Relaxed structures from a DFT study of Cr on Mo's site in free-standing monolayer 2H-MoTe2

They can include metastable forms and reference structures, such as a clean host or a free molecule. Learned potentials proposed many of the starting structures, and made any amorphous part.

A slab (CrMo35Te72, charge +2), relaxed in HSE06:
108
Lattice="21.0747 0 0 -10.5374 18.2512 0 0 0 20" pbc="T T F"
Te -0.001 1.985 8.236
Te 3.519 2.032 8.191
Te 7.024 2.025 8.217
Te 10.536 2.028 8.209
Te 14.051 2.025 8.218
Te 17.554 2.033 8.194
Te -1.755 5.059 8.214
Te 1.754 5.057 8.218
Te 5.272 5.071 8.208
Te 8.785 5.068 8.207
Te 12.291 5.066 8.207
Te 15.8 5.073 8.206
Te -3.514 8.107 8.212
Te -0.001 8.112 8.208
Te 3.515 8.109 8.211
Te 7.023 8.105 8.206
Te 10.537 8.109 8.213
Te 14.051 8.106 8.206
Te 8.782 11.149 8.213
Te 12.294 11.147 8.209
Te -5.275 11.157 8.217
Te -1.753 11.152 8.207
Te 1.755 11.151 8.208
Te 5.273 11.156 8.214
Te -7.028 14.197 8.191
Te -3.52 14.198 8.217
Te -0.001 14.198 8.212
Te 3.523 14.2 8.221
Te 7.03 14.199 8.189
Te 10.537 14.18 8.191
Te -5.276 17.241 8.208
Te -1.753 17.237 8.205
Te 1.755 17.237 8.206
Te 5.275 17.241 8.201
Te -8.837 17.267 8.28
Te 8.842 17.273 8.287
Mo 3.516 0.027 10.001
Mo 10.539 0.001 10
Mo 17.547 0.024 10
Cr 0.011 0.063 10.001
Mo 1.764 3.008 10.001
Mo 5.255 3.045 10.001
Mo 8.781 3.045 10.001
Mo 12.291 3.042 10
Mo 19.308 3.017 10.001
Mo 15.818 3.051 10
Mo -0.002 6.085 10.001
Mo 3.516 6.078 10
Mo 7.031 6.078 10
Mo 10.539 6.082 10
Mo 14.044 6.081 10
Mo 17.558 6.073 10.001
Mo -1.759 9.125 10
Mo 1.758 9.122 10
Mo 5.276 9.124 10
Mo 8.771 9.12 10
Mo 12.302 9.121 10
Mo 15.801 9.123 10
Mo -3.507 12.163 10
Mo 0.001 12.168 10
Mo 3.509 12.161 10
Mo 7.035 12.187 10
Mo 10.543 12.173 10
Mo 14.032 12.186 10
Mo -5.295 15.214 10.001
Mo -1.761 15.216 10
Mo 1.758 15.216 10
Mo 5.303 15.222 10
Mo 8.786 15.162 10
Mo 12.288 15.162 10
Mo -3.51 18.238 10.001
Mo 3.514 18.237 10
Te -8.837 17.267 11.721
Te 8.842 17.273 11.714
Te -0.001 1.985 11.765
Te 3.519 2.032 11.81
Te 7.024 2.025 11.784
Te 10.536 2.028 11.792
Te 14.051 2.025 11.782
Te 17.553 2.033 11.807
Te -1.755 5.059 11.787
Te 1.754 5.057 11.783
Te 5.272 5.071 11.793
Te 8.785 5.068 11.794
Te 12.291 5.066 11.794
Te 15.8 5.073 11.795
Te -3.514 8.107 11.789
Te -0.001 8.113 11.793
Te 3.515 8.11 11.79
Te 7.023 8.105 11.795
Te 10.537 8.109 11.788
Te 14.051 8.107 11.795
Te 8.782 11.15 11.787
Te 12.294 11.147 11.792
Te -5.275 11.157 11.784
Te -1.753 11.152 11.794
Te 1.755 11.151 11.793
Te 5.274 11.157 11.786
Te -7.028 14.197 11.81
Te -3.52 14.198 11.784
Te 0 14.198 11.789
Te 3.523 14.2 11.78
Te 7.03 14.199 11.811
Te 10.537 14.18 11.809
Te -5.276 17.241 11.793
Te -1.753 17.237 11.796
Te 1.755 17.237 11.795
Te 5.275 17.24 11.799

A slab (CrMo35Te72, charge -1, net moment 1 μB), relaxed in r2SCAN+rVV10:
108
Lattice="21.2375 0 0 -10.6187 18.3922 0 0 0 20" pbc="T T F"
Te 7.093 2.04 8.218
Te 10.625 2.042 8.21
Te 14.161 2.036 8.208
Te 17.706 2.03 8.208
Te 3.576 2.065 8.183
Te -1.758 5.107 8.189
Te 1.78 5.127 8.184
Te 5.312 5.125 8.218
Te 8.854 5.112 8.209
Te 12.395 5.109 8.212
Te 15.939 5.103 8.216
Te -3.538 8.172 8.209
Te 0.001 8.17 8.22
Te 3.539 8.185 8.202
Te 7.08 8.181 8.211
Te 10.622 8.18 8.213
Te 14.161 8.176 8.206
Te -5.31 11.242 8.209
Te -1.773 11.238 8.204
Te 1.761 11.238 8.207
Te 5.297 11.235 8.208
Te 8.843 11.244 8.208
Te 12.389 11.251 8.215
Te -7.075 14.316 8.186
Te -3.544 14.308 8.218
Te -0.006 14.298 8.206
Te 3.523 14.296 8.208
Te 7.046 14.284 8.194
Te 10.61 14.318 8.208
Te 8.809 17.346 8.215
Te -5.292 17.372 8.183
Te -1.762 17.365 8.201
Te 1.76 17.362 8.206
Te 5.278 17.353 8.196
Te 0.037 1.996 8.286
Te -8.873 17.424 8.283
Mo 3.646 0.06 9.997
Mo -1.792 3.101 9.998
Mo 1.876 3.132 9.998
Mo 5.321 3.073 10
Mo 8.864 3.07 10.003
Mo 12.396 3.061 10.003
Mo 15.931 3.051 10.001
Mo -3.517 6.129 10.001
Mo 0.005 6.111 10.001
Mo 7.091 6.142 10.003
Mo 10.622 6.133 10.004
Mo 14.165 6.135 10.003
Mo 3.525 6.158 10.002
Mo -5.31 9.195 10.002
Mo -1.775 9.202 10.003
Mo 1.777 9.202 10.003
Mo 5.304 9.198 10.004
Mo 8.849 9.205 10.003
Mo 12.396 9.199 10.002
Mo -7.07 12.282 10
Mo -3.537 12.254 10.001
Mo -0.008 12.257 10.003
Mo 3.527 12.256 10.003
Mo 7.061 12.254 10.002
Mo 10.607 12.27 10
Mo -8.827 15.289 9.997
Mo -5.325 15.341 9.999
Mo -1.762 15.33 10.002
Mo 1.759 15.319 10.003
Mo 5.291 15.315 10.001
Mo 8.796 15.286 9.998
Cr 10.493 18.317 9.996
Mo -3.525 18.366 10
Mo -0.001 18.386 10.002
Mo 3.525 18.381 10.001
Mo 7.021 18.37 9.998
Te 0.038 1.994 11.708
Te -8.873 17.424 11.709
Te 7.091 2.038 11.784
Te 10.625 2.041 11.795
Te 14.162 2.036 11.795
Te 17.708 2.029 11.79
Te 3.574 2.063 11.813
Te -1.757 5.104 11.811
Te 1.779 5.124 11.817
Te 5.311 5.122 11.786
Te 8.854 5.111 11.798
Te 12.395 5.109 11.793
Te 15.94 5.102 11.787
Te -3.538 8.171 11.795
Te 0 8.168 11.784
Te 3.539 8.183 11.804
Te 7.081 8.181 11.797
Te 10.622 8.18 11.793
Te 14.162 8.176 11.798
Te -5.311 11.243 11.793
Te -1.774 11.238 11.801
Te 1.76 11.238 11.8
Te 5.298 11.236 11.799
Te 8.844 11.246 11.796
Te 12.389 11.253 11.786
Te -7.077 14.318 11.811
Te -3.546 14.309 11.783
Te -0.007 14.299 11.799
Te 3.525 14.297 11.797
Te 7.049 14.286 11.807
Te 10.611 14.32 11.788
Te 8.811 17.347 11.779
Te -5.294 17.372 11.814
Te -1.764 17.366 11.802
Te 1.76 17.363 11.798
Te 5.28 17.354 11.805

A slab (CrMo35Te72, charge -1, net moment 3 μB), relaxed in r2SCAN+rVV10:
108
Lattice="21.2375 0 0 -10.6187 18.3922 0 0 0 20" pbc="T T F"
Te -1.765 5.201 8.118
Te 5.233 17.323 8.116
Te 3.545 2.038 8.197
Te 7.085 2.041 8.211
Te 10.622 2.042 8.202
Te 14.171 2.029 8.208
Te 1.76 5.118 8.208
Te 5.305 5.106 8.214
Te 8.853 5.108 8.206
Te 12.403 5.102 8.217
Te 15.949 5.109 8.208
Te -3.541 8.192 8.214
Te 0.008 8.194 8.212
Te 3.543 8.178 8.202
Te 7.082 8.173 8.207
Te 10.623 8.173 8.205
Te 14.163 8.174 8.201
Te -5.301 11.242 8.199
Te -1.767 11.248 8.199
Te 1.766 11.243 8.201
Te 5.309 11.236 8.201
Te 8.85 11.247 8.212
Te 12.396 11.238 8.209
Te -7.06 14.292 8.198
Te -3.534 14.303 8.208
Te -0.005 14.301 8.199
Te 3.528 14.29 8.211
Te 7.067 14.311 8.205
Te 10.628 14.306 8.195
Te -8.813 17.352 8.208
Te -5.287 17.364 8.199
Te -1.766 17.366 8.2
Te 1.755 17.366 8.213
Te -0.028 2.021 8.296
Te 17.747 2.017 8.284
Te 8.855 17.409 8.294
Mo 3.59 -0.001 10.001
Mo 10.605 0.003 10
Mo 12.393 3.045 10
Mo 1.823 3.09 10.002
Mo 5.31 3.054 10.001
Mo 8.858 3.065 10
Mo 15.913 3.076 10
Mo -1.758 3.314 10.001
Mo -3.508 6.142 10
Mo -0.026 6.146 10.001
Mo 3.531 6.145 10
Mo 7.083 6.13 10
Mo 10.622 6.13 9.999
Mo 14.18 6.14 9.999
Mo -5.317 9.209 9.999
Mo -1.766 9.219 10
Mo 1.782 9.21 10
Mo 5.311 9.197 9.999
Mo 8.853 9.195 9.998
Mo 12.395 9.191 9.999
Mo 3.535 12.246 9.998
Mo -7.061 12.256 9.999
Mo -3.534 12.258 9.999
Mo -0.003 12.265 9.999
Mo 7.064 12.264 9.998
Mo 10.63 12.269 9.998
Mo -8.821 15.286 10
Mo -5.302 15.324 10
Mo -1.763 15.326 10
Mo 1.754 15.315 9.999
Mo 5.284 15.343 9.998
Mo 8.855 15.271 9.999
Cr -10.475 18.31 10.001
Mo 6.871 18.259 10
Mo -3.524 18.381 10
Mo 3.547 18.361 9.999
Te -0.029 2.021 11.707
Te 17.747 2.016 11.716
Te 8.855 17.408 11.705
Te 3.545 2.037 11.805
Te 7.086 2.041 11.79
Te 10.623 2.042 11.797
Te 14.17 2.028 11.791
Te 1.76 5.118 11.794
Te 5.305 5.107 11.786
Te 8.854 5.109 11.793
Te 12.403 5.103 11.782
Te 15.948 5.109 11.792
Te -3.541 8.192 11.786
Te 0.009 8.195 11.788
Te 3.543 8.179 11.797
Te 7.083 8.174 11.791
Te 10.623 8.174 11.792
Te 14.163 8.175 11.797
Te -5.302 11.242 11.799
Te -1.767 11.248 11.8
Te 1.767 11.243 11.797
Te 5.309 11.237 11.796
Te 8.85 11.247 11.784
Te 12.396 11.238 11.788
Te -7.061 14.291 11.802
Te -3.533 14.303 11.791
Te -0.004 14.301 11.799
Te 3.528 14.29 11.786
Te 7.067 14.311 11.791
Te 10.628 14.305 11.802
Te -8.813 17.351 11.793
Te -5.287 17.363 11.802
Te -1.766 17.365 11.8
Te 1.755 17.365 11.786
Te -1.765 5.201 11.884
Te 5.233 17.322 11.882

A slab (CrMo35Te72, charge -1, net moment 5 μB), relaxed in r2SCAN+rVV10:
108
Lattice="21.2375 0 0 -10.6187 18.3922 0 0 0 20" pbc="T T F"
Te -1.764 5.189 8.134
Te -7.01 14.274 8.136
Te 6.994 14.27 8.126
Te 5.235 17.316 8.126
Te 7.093 2.047 8.215
Te 10.627 2.048 8.205
Te 14.175 2.026 8.208
Te 0.004 2.078 8.247
Te 3.564 2.06 8.18
Te 1.777 5.13 8.211
Te 5.317 5.121 8.216
Te 8.861 5.118 8.203
Te 12.404 5.108 8.216
Te 15.947 5.105 8.211
Te -3.539 8.185 8.212
Te 0.007 8.192 8.213
Te 3.541 8.184 8.195
Te 7.085 8.182 8.205
Te 10.624 8.191 8.216
Te 14.161 8.178 8.197
Te -5.302 11.238 8.212
Te -1.768 11.243 8.195
Te 1.758 11.239 8.199
Te 5.296 11.228 8.21
Te 8.84 11.264 8.208
Te 12.392 11.26 8.211
Te -3.523 14.305 8.212
Te -0.008 14.298 8.2
Te 3.511 14.29 8.215
Te -8.814 17.357 8.242
Te -5.288 17.37 8.212
Te -1.762 17.37 8.195
Te 1.752 17.367 8.21
Te 17.755 2.016 8.275
Te 10.622 14.37 8.273
Te 8.857 17.376 8.326
Mo 10.607 0.004 10
Cr 0.13 0.069 10
Mo 3.604 0.057 10
Mo 12.402 3.05 10
Mo 1.85 3.095 10
Mo 5.313 3.069 10
Mo 8.866 3.078 10
Mo 15.922 3.068 10
Mo -1.733 3.272 10
Mo -3.508 6.135 10
Mo -0.023 6.145 10
Mo 7.097 6.142 10
Mo 10.626 6.136 10
Mo 14.178 6.145 10
Mo 3.542 6.164 10
Mo -1.767 9.217 10
Mo 1.782 9.208 10
Mo 5.305 9.186 10
Mo 8.841 9.217 10
Mo 12.409 9.208 10
Mo 15.92 9.194 10
Mo 3.518 12.244 10
Mo -7.062 12.289 10
Mo -3.522 12.257 10
Mo -0.008 12.259 10
Mo 7.05 12.282 10
Mo 10.615 12.257 10
Mo 8.64 15.203 10
Mo -8.657 15.262 10
Mo -5.31 15.303 10
Mo -1.756 15.334 10
Mo 1.743 15.32 10
Mo 5.29 15.317 10
Mo 6.865 18.274 10
Mo -3.51 18.382 10
Mo 3.541 18.359 10
Te 17.755 2.016 11.725
Te 10.622 14.37 11.726
Te 8.857 17.376 11.674
Te 7.093 2.047 11.785
Te 10.627 2.048 11.795
Te 14.175 2.026 11.792
Te 0.003 2.078 11.753
Te 3.564 2.06 11.82
Te 1.777 5.13 11.789
Te 5.317 5.121 11.785
Te 8.861 5.118 11.797
Te 12.405 5.108 11.784
Te 15.946 5.105 11.789
Te -3.539 8.186 11.788
Te 0.007 8.192 11.788
Te 3.541 8.184 11.805
Te 7.085 8.182 11.796
Te 10.624 8.191 11.784
Te 14.161 8.178 11.803
Te -5.302 11.238 11.787
Te -1.768 11.243 11.805
Te 1.758 11.239 11.801
Te 5.296 11.228 11.79
Te 8.84 11.264 11.792
Te 12.392 11.26 11.789
Te -3.523 14.305 11.788
Te -0.008 14.298 11.801
Te 3.511 14.29 11.785
Te -8.814 17.357 11.758
Te -5.288 17.37 11.789
Te -1.762 17.37 11.805
Te 1.752 17.368 11.79
Te -1.764 5.189 11.867
Te -7.01 14.274 11.864
Te 6.994 14.27 11.874
Te 5.235 17.316 11.874

A slab (CrMo35Te72, charge -1, net moment 1 μB), relaxed in HSE06:
108
Lattice="21.0747 0 0 -10.5374 18.2512 0 0 0 20" pbc="T T F"
Te 3.523 2.036 8.231
Te 7.029 2.02 8.22
Te 10.541 2.027 8.213
Te 14.052 2.023 8.215
Te 17.575 2.017 8.215
Te -1.742 5.083 8.198
Te 1.764 5.134 8.164
Te 5.262 5.085 8.222
Te 8.779 5.069 8.217
Te 12.297 5.069 8.215
Te 15.817 5.066 8.222
Te -3.511 8.114 8.212
Te -0.002 8.124 8.223
Te 3.514 8.135 8.208
Te 7.024 8.117 8.212
Te 10.538 8.114 8.217
Te 14.051 8.11 8.211
Te -5.265 11.149 8.214
Te -1.756 11.156 8.207
Te 1.749 11.16 8.209
Te 5.256 11.151 8.21
Te 8.774 11.155 8.215
Te 12.295 11.159 8.219
Te -7.005 14.189 8.192
Te -3.508 14.191 8.222
Te -0.003 14.192 8.21
Te 3.496 14.19 8.213
Te 6.984 14.168 8.193
Te 10.53 14.205 8.227
Te -5.23 17.217 8.171
Te -1.746 17.234 8.211
Te 1.748 17.233 8.209
Te 5.237 17.22 8.204
Te 8.726 17.194 8.215
Te 0.039 2.006 8.29
Te -8.776 17.251 8.265
Mo 10.541 -0.002 10
Mo 8.79 3.037 10
Mo 12.298 3.039 10
Mo 15.812 3.029 10
Mo -1.779 3.09 10
Mo 5.288 3.057 10
Mo 1.813 3.198 10
Mo -3.494 6.092 10
Mo 0.01 6.088 10
Mo 3.495 6.125 10
Mo 7.026 6.098 10
Mo 10.539 6.083 10
Mo 14.053 6.085 10
Mo -1.764 9.139 10
Mo 1.762 9.145 10
Mo 5.268 9.134 10
Mo 8.778 9.129 10
Mo 12.3 9.125 10
Mo 15.806 9.12 10
Mo -7.011 12.174 10
Mo -3.506 12.157 10
Mo -0.004 12.168 10
Mo 3.5 12.165 10
Mo 7.004 12.159 10
Mo 10.529 12.165 10
Mo -8.734 15.153 9.999
Mo -5.269 15.212 10
Mo -1.745 15.209 10
Mo 1.746 15.207 10
Mo 5.251 15.194 10
Mo 8.706 15.156 10
Mo -6.89 18.23 10
Mo -3.502 18.224 10
Mo 3.496 18.242 10
Mo 6.964 18.233 10
Cr 10.438 18.155 10
Te 0.039 2.006 11.709
Te -8.776 17.251 11.734
Te 3.523 2.036 11.769
Te 7.029 2.02 11.78
Te 10.541 2.027 11.787
Te 14.053 2.023 11.785
Te 17.575 2.017 11.785
Te -1.743 5.082 11.801
Te 1.763 5.134 11.836
Te 5.262 5.085 11.778
Te 8.779 5.069 11.783
Te 12.297 5.069 11.785
Te 15.817 5.066 11.778
Te -3.511 8.114 11.788
Te -0.002 8.124 11.777
Te 3.514 8.135 11.793
Te 7.025 8.117 11.789
Te 10.538 8.114 11.783
Te 14.051 8.11 11.788
Te -5.265 11.149 11.786
Te -1.756 11.156 11.793
Te 1.748 11.16 11.792
Te 5.256 11.151 11.79
Te 8.774 11.156 11.785
Te 12.296 11.159 11.78
Te -7.005 14.189 11.807
Te -3.508 14.191 11.777
Te -0.003 14.192 11.791
Te 3.496 14.19 11.787
Te 6.985 14.168 11.807
Te 10.53 14.205 11.772
Te -5.23 17.217 11.828
Te -1.746 17.234 11.789
Te 1.748 17.233 11.791
Te 5.237 17.221 11.796
Te 8.726 17.194 11.785

A slab (CrMo35Te72, charge -1, net moment 3 μB), relaxed in HSE06:
108
Lattice="21.0747 0 0 -10.5374 18.2512 0 0 0 20" pbc="T T F"
Te -1.755 5.171 8.122
Te 5.181 17.186 8.121
Te 3.515 2.022 8.207
Te 7.03 2.025 8.218
Te 10.537 2.027 8.209
Te 14.057 2.012 8.216
Te 1.745 5.089 8.213
Te 5.262 5.069 8.221
Te 8.784 5.07 8.214
Te 12.306 5.063 8.227
Te 15.823 5.072 8.216
Te -3.518 8.132 8.222
Te 0.006 8.137 8.218
Te 3.514 8.119 8.209
Te 7.026 8.111 8.215
Te 10.539 8.11 8.213
Te 14.051 8.112 8.209
Te 5.263 11.148 8.209
Te -5.262 11.153 8.206
Te -1.756 11.162 8.207
Te 1.749 11.157 8.21
Te 8.778 11.159 8.221
Te 12.299 11.15 8.218
Te -7.002 14.175 8.202
Te -3.506 14.192 8.216
Te -0.008 14.191 8.207
Te 3.493 14.178 8.218
Te 7.002 14.196 8.212
Te 10.544 14.196 8.206
Te -8.726 17.206 8.203
Te -5.24 17.227 8.202
Te -1.753 17.232 8.206
Te 1.735 17.231 8.221
Te -0.029 2.026 8.289
Te 17.607 2.003 8.298
Te 8.768 17.263 8.288
Mo 10.519 0.003 10.001
Mo 5.268 3.033 10
Mo 8.788 3.043 10.001
Mo 12.294 3.019 10.001
Mo 1.806 3.08 9.999
Mo 15.78 3.057 10.001
Mo -1.745 3.302 10
Mo -3.486 6.1 10.001
Mo -0.027 6.109 10
Mo 3.503 6.103 10
Mo 7.027 6.082 10
Mo 10.537 6.084 10.001
Mo 14.07 6.095 10.001
Mo 1.766 9.141 10
Mo 5.268 9.126 10
Mo 8.783 9.124 10
Mo 12.296 9.119 10
Mo 15.794 9.14 10.001
Mo -1.754 9.151 10.001
Mo -7.006 12.158 10
Mo -3.509 12.163 10
Mo -0.007 12.171 10
Mo 3.504 12.151 10
Mo 7.004 12.166 9.999
Mo 10.545 12.173 9.999
Mo 8.773 15.148 9.998
Mo -8.745 15.161 9.998
Mo -5.26 15.204 9.999
Mo -1.751 15.209 10
Mo 1.735 15.195 10
Mo 5.234 15.22 9.999
Mo 6.804 18.112 9.999
Cr -10.399 18.169 9.998
Mo -6.965 18.244 9.998
Mo -3.495 18.24 10
Mo 3.511 18.22 10
Te -0.028 2.025 11.709
Te 17.608 2.002 11.702
Te 8.768 17.263 11.71
Te 3.514 2.021 11.791
Te 7.029 2.025 11.782
Te 10.537 2.026 11.792
Te 14.057 2.012 11.786
Te 1.745 5.089 11.787
Te 5.262 5.069 11.779
Te 8.783 5.07 11.787
Te 12.305 5.063 11.775
Te 15.824 5.071 11.786
Te -3.518 8.132 11.78
Te 0.006 8.136 11.783
Te 3.514 8.119 11.791
Te 7.026 8.111 11.785
Te 10.539 8.11 11.787
Te 14.051 8.113 11.792
Te 5.263 11.149 11.791
Te -5.263 11.154 11.794
Te -1.756 11.163 11.794
Te 1.75 11.157 11.791
Te 8.779 11.16 11.778
Te 12.298 11.151 11.782
Te -7.002 14.176 11.796
Te -3.507 14.192 11.784
Te -0.008 14.191 11.794
Te 3.494 14.178 11.782
Te 7.003 14.196 11.786
Te 10.544 14.197 11.791
Te -8.726 17.205 11.794
Te -5.241 17.227 11.796
Te -1.754 17.232 11.794
Te 1.735 17.231 11.78
Te -1.755 5.17 11.879
Te 5.182 17.186 11.878

A slab (CrMo35Te72, charge -1, net moment 5 μB), relaxed in HSE06:
108
Lattice="21.0747 0 0 -10.5374 18.2512 0 0 0 20" pbc="T T F"
Te -1.756 5.169 8.125
Te 6.951 14.161 8.146
Te 5.188 17.178 8.127
Te 3.52 2.041 8.201
Te 7.034 2.028 8.22
Te 10.542 2.029 8.211
Te 14.063 2.008 8.217
Te 1.754 5.105 8.21
Te 5.267 5.078 8.226
Te 8.788 5.072 8.211
Te 12.307 5.064 8.225
Te 15.823 5.072 8.216
Te -3.517 8.131 8.22
Te 0.004 8.138 8.221
Te 3.511 8.124 8.203
Te 7.027 8.112 8.212
Te 10.539 8.118 8.222
Te 14.05 8.113 8.203
Te 5.255 11.141 8.218
Te -5.262 11.151 8.216
Te -1.755 11.161 8.201
Te 1.745 11.157 8.206
Te 8.768 11.165 8.213
Te 12.293 11.162 8.22
Te -6.963 14.16 8.161
Te -3.497 14.192 8.217
Te -0.008 14.19 8.207
Te 3.485 14.179 8.222
Te -8.702 17.191 8.217
Te -5.233 17.229 8.211
Te -1.745 17.234 8.202
Te 1.737 17.232 8.216
Te 17.614 2.004 8.293
Te -0.011 2.058 8.269
Te 10.546 14.235 8.265
Te 8.776 17.244 8.326
Cr 0.167 0.01 10.001
Mo 3.591 0.026 10
Mo 10.525 0.002 10
Mo 5.272 3.038 10
Mo 8.792 3.048 10
Mo 12.3 3.022 10
Mo 1.818 3.104 10
Mo 15.788 3.056 10
Mo -1.737 3.294 10
Mo -3.485 6.101 10
Mo -0.026 6.109 10
Mo 3.504 6.12 10
Mo 7.038 6.09 10
Mo 10.539 6.084 10
Mo 14.068 6.1 10
Mo 1.768 9.145 10
Mo 5.265 9.114 10
Mo 8.771 9.139 10
Mo 12.308 9.128 10
Mo 15.79 9.129 10
Mo -1.758 9.155 10
Mo -7.009 12.185 10
Mo -3.499 12.163 10
Mo -0.01 12.167 10
Mo 3.491 12.151 10
Mo 7.002 12.176 10
Mo 10.525 12.155 10
Mo -8.629 15.145 10
Mo 8.608 15.084 10
Mo -5.266 15.184 10
Mo -1.746 15.215 10
Mo 1.73 15.203 10
Mo 5.247 15.195 10
Mo 6.796 18.126 10
Mo -3.479 18.238 10
Mo 3.509 18.211 10
Te 17.613 2.004 11.708
Te -0.011 2.058 11.731
Te 10.547 14.235 11.736
Te 8.775 17.243 11.675
Te 3.52 2.041 11.799
Te 7.034 2.028 11.78
Te 10.542 2.029 11.789
Te 14.063 2.009 11.783
Te 1.754 5.105 11.791
Te 5.267 5.078 11.774
Te 8.788 5.072 11.789
Te 12.307 5.064 11.775
Te 15.823 5.072 11.784
Te -3.517 8.131 11.78
Te 0.004 8.138 11.779
Te 3.511 8.124 11.797
Te 7.027 8.112 11.789
Te 10.539 8.118 11.778
Te 14.05 8.113 11.797
Te 5.255 11.141 11.783
Te -5.262 11.151 11.784
Te -1.756 11.161 11.798
Te 1.744 11.157 11.795
Te 8.768 11.165 11.788
Te 12.293 11.162 11.78
Te -6.963 14.16 11.839
Te -3.497 14.192 11.782
Te -0.008 14.19 11.793
Te 3.485 14.18 11.779
Te -8.702 17.191 11.784
Te -5.233 17.229 11.788
Te -1.745 17.234 11.798
Te 1.737 17.232 11.785
Te -1.756 5.169 11.875
Te 6.951 14.161 11.855
Te 5.188 17.178 11.873

A slab (CrMo35Te72, charge -1, net moment 1 μB), relaxed in HSE06:
108
Lattice="21.0747 0 0 -10.5374 18.2512 0 0 0 20" pbc="T T F"
Te 3.5 2.017 8.216
Te 7.023 2.022 8.216
Te 10.533 2.027 8.212
Te 14.046 2.021 8.22
Te 17.552 2.037 8.232
Te -1.764 5.133 8.165
Te 1.743 5.083 8.2
Te 5.258 5.065 8.221
Te 8.778 5.068 8.215
Te 12.295 5.069 8.219
Te 15.812 5.085 8.22
Te -3.514 8.134 8.209
Te 0.002 8.124 8.222
Te 3.511 8.114 8.212
Te 7.023 8.109 8.213
Te 10.536 8.113 8.216
Te 14.05 8.117 8.212
Te 5.266 11.149 8.214
Te -5.256 11.151 8.209
Te -1.748 11.159 8.208
Te 1.756 11.156 8.209
Te 8.779 11.16 8.22
Te 12.301 11.155 8.216
Te -6.984 14.167 8.193
Te -3.495 14.189 8.214
Te 0.003 14.192 8.209
Te 3.509 14.191 8.222
Te 7.006 14.19 8.194
Te 10.545 14.205 8.227
Te -8.726 17.193 8.215
Te -5.236 17.22 8.203
Te -1.747 17.232 8.209
Te 1.747 17.234 8.213
Te 5.231 17.218 8.172
Te -0.039 2.004 8.289
Te 8.777 17.252 8.265
Mo 10.532 -0.001 10
Mo 5.263 3.029 10
Mo 8.778 3.04 10
Mo 12.284 3.036 10
Mo 1.779 3.088 10
Mo 15.785 3.059 10
Mo -1.812 3.195 10
Mo -3.497 6.122 10
Mo -0.01 6.09 10
Mo 3.496 6.091 10
Mo 7.021 6.083 10
Mo 10.534 6.084 10
Mo 14.05 6.098 10
Mo -5.269 9.135 10
Mo -1.76 9.144 10
Mo 1.764 9.138 10
Mo 5.268 9.121 10
Mo 8.776 9.125 10
Mo 12.296 9.128 10
Mo -7.002 12.159 10
Mo -3.5 12.163 10
Mo 0.003 12.169 10
Mo 3.508 12.158 10
Mo 7.01 12.173 10
Mo 10.546 12.166 10
Mo -8.705 15.156 10
Mo -5.251 15.195 10
Mo -1.744 15.207 10
Mo 1.745 15.208 10
Mo 5.268 15.213 10
Mo 8.737 15.154 10
Cr -10.436 18.156 10
Mo -6.963 18.232 10
Mo -3.495 18.24 10
Mo 3.504 18.226 10
Mo 6.892 18.231 10
Te -0.039 2.004 11.711
Te 8.777 17.252 11.735
Te 3.5 2.016 11.785
Te 7.023 2.022 11.785
Te 10.533 2.027 11.788
Te 14.046 2.021 11.781
Te 17.552 2.037 11.768
Te -1.764 5.133 11.835
Te 1.743 5.082 11.8
Te 5.258 5.065 11.779
Te 8.778 5.068 11.786
Te 12.296 5.069 11.782
Te 15.812 5.085 11.78
Te -3.514 8.134 11.791
Te 0.002 8.124 11.779
Te 3.511 8.113 11.789
Te 7.023 8.109 11.788
Te 10.536 8.113 11.784
Te 14.05 8.117 11.789
Te 5.266 11.149 11.787
Te -5.256 11.151 11.791
Te -1.748 11.159 11.792
Te 1.756 11.156 11.792
Te 8.78 11.16 11.781
Te 12.301 11.155 11.785
Te -6.984 14.167 11.807
Te -3.495 14.189 11.786
Te 0.003 14.192 11.791
Te 3.509 14.191 11.779
Te 7.006 14.19 11.807
Te 10.546 14.205 11.773
Te -8.726 17.194 11.785
Te -5.236 17.22 11.797
Te -1.747 17.232 11.791
Te 1.747 17.234 11.788
Te 5.231 17.218 11.828
